Relaxed structures: In0.125Al0.6875Ga0.1875As0.875P0.125/GaAs on GaAs(001)

Each layer is strained to the substrate's lattice, and an alloy is one quasirandom cell.

A superlattice of the two layers (Al17As44Ga29In2P4), relaxed in r2SCAN:
96
Lattice="7.9917 0 0 0 7.9917 0 0 0 34.1265" pbc="T T T"
Al 0.001 3.985 0.692
Al 3.996 3.995 0.721
Ga 4.037 0.006 0.761
Al 7.95 0.016 0.771
P 5.991 0.025 2.149
As 1.985 3.981 2.123
As 6.008 3.979 2.11
As 2.002 0.02 2.16
Al 5.969 1.979 3.545
Ga 1.982 5.984 3.539
Al 6.009 6.025 3.461
Al 2.028 2.018 3.594
P 4.011 2.09 4.905
As 4.029 5.905 4.868
As 7.983 1.993 4.99
As 7.956 6 4.952
In 4.021 0.021 6.377
Al 4.022 3.972 6.356
Al 7.966 4.012 6.398
Al 7.969 7.975 6.405
As 2.007 4.084 7.763
As 5.983 3.989 7.855
As 1.908 7.904 7.858
As 6.089 0.006 7.952
In 1.978 2.018 9.343
Al 6.011 2.017 9.334
Ga 1.989 5.979 9.329
Al 6.006 5.973 9.318
As 4.007 5.991 10.745
As 4.097 1.997 10.834
As 7.982 5.976 10.784
As 7.884 2.007 10.878
Al 4.013 4.015 12.203
Al 7.974 4.007 12.247
Ga 4.05 7.969 12.221
Al 7.934 7.973 12.241
As 2.005 0.007 13.599
As 2.014 3.985 13.618
P 5.984 7.98 13.632
As 5.977 4.008 13.658
Al 5.944 1.949 15.017
Ga 2.004 5.999 15.018
Al 5.984 6.044 15.011
Al 2.051 1.989 15.051
P 4.005 1.982 16.414
As 7.986 1.985 16.4
As 3.997 6.005 16.433
As 7.988 6.004 16.423
Ga 0.005 0.006 17.842
Ga 3.991 0.045 17.814
Ga 4.002 3.945 17.789
Ga 7.986 3.987 17.821
As 2.005 0.013 19.248
As 5.987 0.009 19.241
As 2.006 3.983 19.223
As 5.986 3.985 19.234
Ga 2.008 5.989 20.643
Ga 5.984 5.992 20.647
Ga 1.998 2.003 20.667
Ga 5.993 1.999 20.666
As -0.001 2 22.082
As 3.996 2 22.084
As 0.001 5.991 22.059
As 3.995 5.992 22.078
Ga -0.001 4 23.494
Ga 3.996 3.997 23.501
Ga 0 7.987 23.491
Ga 3.995 7.99 23.499
As 1.996 3.997 24.916
As 5.995 3.998 24.917
As 1.996 7.99 24.916
As 5.995 7.99 24.917
Ga 1.996 1.999 26.335
Ga 5.995 1.999 26.337
Ga 1.997 5.993 26.337
Ga 5.994 5.992 26.339
As 0.001 2.001 27.759
As 3.994 2.001 27.756
As 0.001 5.991 27.759
As 3.995 5.991 27.756
Ga -0.001 0 29.174
Ga 0.004 3.997 29.186
Ga 3.992 3.998 29.183
Ga 3.996 7.99 29.17
As 1.999 4 30.617
As 5.993 3.999 30.6
As 1.999 7.99 30.588
As 5.992 7.99 30.589
Ga 2.001 1.983 32.018
Ga 5.991 1.993 32.009
Ga 1.997 6.012 32.032
Ga 5.995 6 32.018
As 4 1.991 33.441
As 7.988 1.98 33.429
As 4.003 6.006 33.45
As 7.985 6.016 33.456
